Relaxed structures: amorphous Zn75W14In11 oxide

A learned potential made each cell by melting and quenching, and DFT then relaxed it at 0 K.

A cell of the glass, with its volume free (In4O56W6Zn32), relaxed in r2SCAN+rVV10:
98
Lattice="10.6879 0 0 0 10.6879 0 0 0 10.6879" pbc="T T T"
O 9.812 1.16 0.062
Zn 2.754 3.13 0.201
O 0.841 3.73 0.289
W 6.185 3.695 0.382
O 5.075 0.397 0.628
Zn 10.262 9.894 0.849
Zn 1.196 5.503 0.946
Zn 8.629 5.733 0.952
O 1.885 7.299 1.04
O 4.553 3.403 1.057
Zn 8.242 1.203 1.156
O 5.627 7.905 1.157
O 6.93 2.377 1.684
In 3.613 8.206 1.706
O 8.483 10.068 1.71
Zn 0.235 2.668 1.782
O 6.87 5.003 1.87
O 10.228 6.106 1.906
Zn 6.807 9.214 1.979
O 2.312 2.185 2.067
O 2.701 4.862 2.139
Zn 4.94 0.879 2.515
O 0.509 9.41 2.485
Zn 0.637 7.552 2.629
Zn 5.772 6.342 2.719
O 3.569 9.975 2.825
O 10.623 1.145 2.898
O 9.583 3.626 2.919
O 7.65 7.6 2.906
In 1.827 0.317 3.115
Zn 7.654 3.641 3.106
W 2.984 3.564 3.357
Zn 9.52 10.107 3.441
O 6.202 10.386 3.483
O 4.329 7.375 3.567
Zn 10.465 5.14 3.738
O 4.131 2.059 3.834
Zn 9.932 2.219 4.325
O 1.481 3.545 4.263
O 1.122 6.588 4.278
Zn 4.877 9.166 4.375
O 4.042 4.592 4.529
O 6.602 5.909 4.611
O 7.115 2.821 4.734
W 7.863 7.322 4.655
Zn 7.017 0.834 4.813
Zn 3.032 6.373 4.779
O 9.378 8.506 4.771
O 9.019 0.53 4.973
O 9.13 5.979 5.061
O 1.969 0.301 5.238
O 6.812 8.426 5.64
Zn 3.83 1.459 5.687
In 6.123 4.303 5.812
Zn 0.163 7.387 5.762
O 9.91 3.27 5.866
O 4.288 10.236 5.907
O 3.098 7.929 6.161
Zn 9.457 9.912 6.307
O 0.677 9.183 6.522
W 2.486 9.637 6.466
O 2.195 5.192 6.597
Zn 8.463 2.205 6.714
O 7.067 0.807 6.786
O 4.867 2.857 6.784
Zn 9.443 4.965 6.805
O 2.509 2.496 6.864
Zn 0.643 2.691 7.021
O 4.792 5.343 7.197
O 7.659 4.203 7.341
W 3.386 4.096 7.394
O 10.152 6.751 7.462
Zn 6.608 9.509 7.496
Zn 4.128 7.153 7.915
O 9.944 1.621 8.024
Zn 5.986 1.8 7.974
O 8.584 9.466 7.969
O 2.69 10.156 8.145
O 0.078 4.25 8.25
Zn 1.079 5.876 8.236
O 5.704 8.037 8.426
O 5.233 0.079 8.585
O 2.455 6.978 8.823
Zn 9.3 7.854 8.828
Zn 7.588 5.174 8.956
Zn 9.799 10.681 8.979
O 3.111 4.122 9.127
O 6.229 2.567 9.679
In 9.959 3.028 9.691
O 10.609 9.086 9.847
W 4.014 0.092 9.908
O 2.905 1.465 9.897
Zn 1.637 8.247 9.922
O 8.16 6.779 9.97
O 5.876 5.247 10.119
Zn 6.221 7.329 10.096
O 8.319 4.035 10.522
O 3.216 9.275 10.548

A cell of the glass, with its volume free (In6O60W6Zn33), relaxed in r2SCAN+rVV10:
105
Lattice="10.8587 0 0 0 10.8587 0 0 0 10.8587" pbc="T T T"
Zn 6.068 2.765 0.107
O 1.2 7.596 0.149
Zn 2.39 9.285 0.177
O 1.013 4.903 0.308
Zn 5.265 0.152 0.394
O 7.294 7.898 0.383
Zn 1.491 1.379 0.716
O 7.069 4.331 0.697
Zn 8.725 1.469 0.762
O 4.645 1.769 1.201
Zn 10.512 3.556 1.251
Zn 10.38 9.91 1.262
O 1.606 10.487 1.425
O 3.806 4.355 1.493
O 4.925 6.953 1.509
O 5.309 9.427 1.483
Zn 5.577 5.169 1.579
Zn 7.383 9.213 1.797
Zn 1.222 7.335 2.039
O 1.263 2.766 2.101
O 8.663 10.542 2.076
O 9.096 2.709 2.346
O 2.922 8.418 2.471
Zn 2.255 4.455 2.561
Zn 7.808 4.143 2.823
O 0.013 8.663 2.783
In 4.651 2.603 3.019
W 4.72 8.292 3.084
O 8.776 5.826 3.222
O 5.872 4.3 3.336
O 1.312 5.934 3.313
O 6.567 8.098 3.262
In 1.66 9.933 3.506
Zn 10.413 5.339 3.901
Zn 9.148 10.495 3.946
O 0.073 0.541 3.969
O 4.281 6.797 4.148
In 1.429 2.099 4.177
O 3.105 3.429 4.165
Zn 9.415 2.233 4.25
Zn 7.908 7.186 4.268
O 4.532 9.556 4.338
O 2.833 0.526 4.467
O 5.33 1.362 4.596
O 0.038 3.65 4.702
Zn 10.548 8.099 4.681
Zn 2.437 6.691 4.798
O 7.897 3.368 4.854
Zn 5.413 5.326 4.917
O 8.843 8.791 4.959
O 1.497 8.369 5.155
O 8.58 0.721 5.53
Zn 6.903 1.82 5.581
O 6.961 6.244 5.694
W 4.321 0.146 5.791
Zn 3.525 3.309 6.068
O 10.193 5.852 6.097
O 1.985 5.443 6.231
In 8.279 4.733 6.341
O 1.592 2.748 6.468
O 5.836 10.371 6.512
W 0.573 4.233 6.647
O 4.733 4.647 6.69
Zn 8.464 9.705 6.677
O 3.17 9.962 6.829
O 4.007 1.614 6.908
O 9.759 3.433 7.081
Zn 1.619 8.851 7.075
O 4.482 7.548 7.315
Zn 8.949 1.613 7.36
O 7.013 2.175 7.534
O 10.617 9.458 7.498
Zn 3.449 5.991 7.627
Zn 10.039 7.215 7.635
In 6.43 6.969 7.652
O 8.296 7.924 7.72
Zn 5.926 3.735 8.044
O 10.692 1.256 8.235
O 1.086 7.288 8.24
O 7.397 5.087 8.256
Zn 4.422 9.281 8.324
O 0.756 4.508 8.449
O 8.461 10.672 8.423
Zn 6.674 0.651 8.801
Zn 3.598 1.545 8.882
W 10.661 10.479 9.101
O 6.194 8.7 9.175
O 4.79 0.123 9.316
Zn 0.165 2.788 9.397
O 2.739 5.712 9.39
O 1.545 10.168 9.387
O 4.783 3.142 9.463
Zn 8.133 8.819 9.524
O 9.921 6.148 9.637
W 0.884 6.225 9.827
O 5.46 6.16 9.838
O 2.075 2.287 9.927
Zn 8.326 4.767 10.023
O 3.86 8.461 10.217
O 9.868 9.205 10.255
O 9.518 3.29 10.459
In 3.16 4.004 10.474
O 7.043 1.084 10.736
W 5.476 7.687 10.705
O 10.464 0.735 10.794

A cell of the glass, with its volume free (In4O55W6Zn31), relaxed in r2SCAN+rVV10:
96
Lattice="10.6919 0 0 0 10.6919 0 0 0 10.6919" pbc="T T T"
O 8.292 0 0.098
O 10.605 8.502 0.09
O 7.886 7.615 0.229
Zn 6.541 6.022 0.369
Zn 1.971 0.216 0.541
O 2.357 6.395 0.547
Zn 6.429 0.596 0.749
Zn 3.896 2.774 0.792
O 5.024 7.071 0.981
O 5.03 4.236 1.179
Zn 1.641 8.022 1.226
O 10.179 1.911 1.348
O 7.269 2.334 1.299
Zn 1.206 2.972 1.56
O 2.655 1.678 1.748
Zn 3.725 5.715 1.791
O 7.739 5.402 1.927
Zn 9.694 5.432 1.898
O 1.04 9.893 1.863
Zn 7.901 7.413 2.212
Zn 4.86 8.602 2.159
O 5.411 10.565 2.231
O 0.406 4.338 2.533
Zn 8.617 1.67 2.6
O 9.847 7.396 2.633
Zn 10.033 9.382 2.574
In 6.592 3.892 2.749
O 2.986 8.29 2.723
Zn 4.194 1.235 3.073
O 6.569 8.253 3.243
O 8.74 10.574 3.279
Zn 2.089 9.893 3.481
O 3.147 5.207 3.633
Zn 6.914 10.114 3.69
O 5.044 2.823 3.772
O 7.948 2.716 4.065
O 5.737 5.267 4.264
Zn 2.756 7.106 4.27
In 1.157 4.459 4.433
O 3.12 0.433 4.492
Zn 10.204 7.103 4.51
O 0.567 9.172 4.522
Zn 5.976 7.168 4.71
O 8.884 5.635 4.806
W 4.347 4.292 5.138
O 4.174 8.068 5.117
O 6.122 0.204 5.313
Zn 6.45 2.104 5.324
O 2.681 3.296 5.267
O 1.188 6.391 5.305
Zn 9.304 1.784 5.371
Zn 4.383 10.007 5.425
O 10.305 3.527 5.497
O 0.397 0.861 5.605
Zn 2.208 1.501 5.864
O 9.373 8.237 5.889
W 10.374 9.821 6.037
W 8.735 4.434 6.185
O 5.162 3.222 6.349
O 4.067 5.612 6.329
O 8.793 0.069 6.41
O 6.456 8.216 6.361
O 7.904 2.849 6.606
O 7.171 5.456 6.738
Zn 8.026 7.231 6.86
Zn 7.03 10.051 6.909
In 4.503 7.762 7.177
Zn 1.396 6.378 7.262
O 3.727 9.838 7.279
O 0.615 9.528 7.49
O 9.601 4.971 7.649
O 1.588 4.451 7.747
O 2.906 1.842 7.838
Zn 5.875 5.2 8.129
O 2.763 7.342 8.267
O 0.12 7.046 8.52
Zn 2.142 9.168 8.542
O 8.455 8.056 8.556
W 2.693 3.457 8.664
O 6.316 10.153 8.728
In 4.43 0.311 8.845
O 4.236 4.302 8.871
O 5.445 7.028 8.925
O 9.085 2.487 9.391
Zn 8.92 4.4 9.37
Zn 6.748 8.468 9.53
O 7.035 4.707 9.648
O 0.407 0.497 9.826
W 9.661 7.367 9.823
Zn 3.741 6.945 10.019
O 3.075 9.924 10.052
O 5.084 1.689 10.279
O 2.064 3.197 10.337
W 9.607 1.178 10.47
Zn 6.338 3.187 10.466
O 9.768 5.659 10.584

A cell of the glass, with its volume free (In6O60W6Zn33), relaxed in r2SCAN+rVV10:
105
Lattice="10.8308 0 0 0 10.8308 0 0 0 10.8308" pbc="T T T"
O 6.836 2.857 0.154
O 1.241 2.99 0.234
Zn 1.309 5.234 0.224
O 4.851 8.279 0.167
Zn 9.473 7.294 0.328
Zn 3.787 9.882 0.353
O 7.525 7.826 0.481
In 0.833 9.465 0.504
Zn 7.971 1.457 0.896
O 3.086 5.935 0.891
O 9.697 2.556 1.039
O 4.273 3.493 0.961
O 4.082 0.772 1.056
Zn 9.191 4.469 1.237
Zn 2.645 2.118 1.276
O 8.585 10.426 1.378
O 0.853 0.432 1.698
Zn 7.003 6.247 1.693
O 10.726 7.908 1.684
O 0.204 5.033 1.849
O 2.566 9.124 1.865
Zn 6.108 3.344 2.108
In 4.056 7.672 2.13
Zn 7.256 9.182 2.058
O 6.723 1.486 2.516
Zn 0.276 3.163 2.518
O 7.694 4.531 2.452
Zn 5.202 0.323 2.737
Zn 9.917 0.252 2.695
In 3.571 4.737 2.658
O 5.457 9.244 2.703
Zn 0.886 6.575 2.8
O 5.413 6.225 2.858
O 2.183 3.082 2.985
O 7.968 7.675 3.143
Zn 9.755 8.241 3.438
In 1.859 10.441 3.401
O 2.708 6.49 3.496
O 9.904 1.961 3.709
O 4.811 3.389 3.695
Zn 7.858 1.608 4.036
O 10.761 9.819 3.977
O 3.752 0.355 4.129
Zn 8.346 4.341 4.26
Zn 3.264 2.273 4.473
O 8.29 10.574 4.487
O 10.293 4.195 4.62
In 6.523 7.033 4.563
O 0.339 7.27 4.701
O 1.406 1.35 4.94
O 2.459 9.262 5.136
O 4.726 8.061 5.177
O 7.417 2.928 5.345
Zn 5.684 3.781 5.338
O 8.252 5.962 5.325
Zn 2.401 7.146 5.273
O 5.865 10.652 5.331
W 0.112 2.549 5.405
W 4.312 9.763 5.507
Zn 10.18 5.936 5.606
Zn 0.405 9.108 5.765
O 5.763 5.569 6.013
O 7.147 8.455 6.166
W 7.916 10.047 6.153
O 4.052 2.967 6.283
O 1.123 3.623 6.425
O 9.805 1.791 6.536
O 9.525 9.588 6.767
O 2.714 6.328 6.978
Zn 7.464 5.758 7.069
Zn 8.029 2.395 7.183
O 4.198 9.884 7.311
O 7.324 0.512 7.372
Zn 4.513 5.696 7.414
O 10.315 6.035 7.519
O 1.177 8.792 7.55
O 2.496 1.243 7.697
Zn 1.308 5.105 7.789
W 3.58 2.623 8.01
O 7.824 4.073 8.068
Zn 1.687 10.478 8.336
Zn 5.692 10.712 8.351
Zn 10.611 7.699 8.47
O 7.374 6.972 8.572
O 4.858 4.202 8.719
O 4.773 7.25 8.657
In 2.715 7.698 8.686
O 2.423 3.731 8.781
Zn 9.459 4.885 8.812
O 4.819 1.539 8.95
O 10.48 3.198 8.904
O 1.275 6.356 9.475
O 6.731 9.503 9.467
Zn 6.726 4.217 9.64
O 0.725 0.559 9.782
W 6.251 7.646 9.834
O 8.996 1.106 9.912
O 2.439 9.392 9.876
O 10.071 8.796 9.966
Zn 8.577 10.036 10.128
W 10.632 2.04 10.228
Zn 4.232 4.988 10.476
O 9.12 5.542 10.532
O 6.076 5.846 10.672
Zn 5.154 1.984 10.823

A cell of the glass, with its volume free (In4O56W6Zn32), relaxed in r2SCAN+rVV10:
98
Lattice="10.7638 0 0 0 10.7638 0 0 0 10.7638" pbc="T T T"
W 7.089 10.613 0.072
O 2.992 2.64 0.346
O 0.309 2.641 0.448
O 3.854 5.584 0.439
In 9.386 7.626 0.363
O 5.438 9.177 0.572
O 9.195 4.602 0.722
O 2.623 10.322 0.818
Zn 3.885 1.072 0.893
O 8.084 9.229 0.915
O 6.797 6.277 0.995
O 0.525 8.687 1.264
O 7.107 3.398 1.626
Zn 1.838 3.504 1.574
O 1.485 5.394 1.552
Zn 6.642 7.965 1.755
O 7.028 0.642 1.978
Zn 3.355 5.99 2.19
Zn 7.867 5.233 2.277
O 9.25 6.818 2.309
Zn 4.553 9.501 2.295
W 6.144 2.285 2.605
O 4.559 0.715 2.709
O 3.315 8.047 2.715
O 4.653 3.286 2.774
Zn 0.285 6.078 2.815
Zn 1.534 8.905 2.926
O 6.23 8.929 3.321
O 1.727 2.696 3.403
Zn 7.593 10.369 3.515
O 1.412 10.664 3.589
Zn 9.476 8.022 3.871
O 10.365 4.578 3.96
O 6.735 5.126 3.959
O 3.323 5.564 4.031
O 0.664 7.532 4.119
O 6.898 2.361 4.196
In 3.095 0.831 4.262
O 9.229 9.852 4.399
Zn 4.358 4.102 4.631
W 0.618 3.323 4.673
In 3.434 7.487 4.741
O 8.139 7.145 4.995
Zn 0.173 10.587 5.016
Zn 5.61 9.299 5.181
O 3.715 9.703 5.161
O 10.346 1.998 5.265
O 4.25 2.241 5.36
W 6.803 6.088 5.466
O 6.813 10.694 5.46
O 5.493 7.41 5.659
Zn 6.068 1.639 5.851
O 1.722 3.856 6.004
Zn 0.758 7.396 6.119
Zn 8.372 9.95 6.248
O 1.891 0.962 6.346
O 5.162 4.954 6.301
O 0.574 9.32 6.569
O 2.737 7.534 6.692
Zn 3.036 2.524 6.851
O 7.634 5.344 6.93
O 10.726 5.893 6.893
In 2.605 9.766 7.029
Zn 0.219 1.504 7.309
O 8.564 8.383 7.368
O 9.371 0.472 7.501
Zn 4.075 6.29 7.556
O 6.488 2.076 7.674
Zn 6.196 4.023 7.709
Zn 1.227 4.808 7.808
Zn 9.187 6.444 7.755
Zn 10.073 9.48 8.108
O 4.132 10.182 8.306
Zn 8.219 1.679 8.475
O 3.618 2.376 8.599
O 0.591 2.94 8.574
Zn 7.112 7.992 8.565
Zn 5.057 1.074 8.664
O 2.913 5.182 8.653
O 5.324 7.307 8.764
O 8.799 3.489 9.078
O 6.895 9.852 9.2
O 1.283 0 9.32
O 5.881 4.44 9.537
O 8.377 6.667 9.53
Zn 1.942 1.877 9.61
Zn 4.537 8.902 9.646
O 10.565 8.679 9.728
O 0.357 5.357 9.757
Zn 4.005 3.899 9.891
O 2.546 8.076 9.937
W 10.218 3.837 10.194
Zn 7.576 4.952 10.24
O 8.365 0.976 10.326
Zn 2.165 6.042 10.341
Zn 5.398 6.271 10.399
O 5.565 1.009 10.624
W 1.452 9.379 10.555
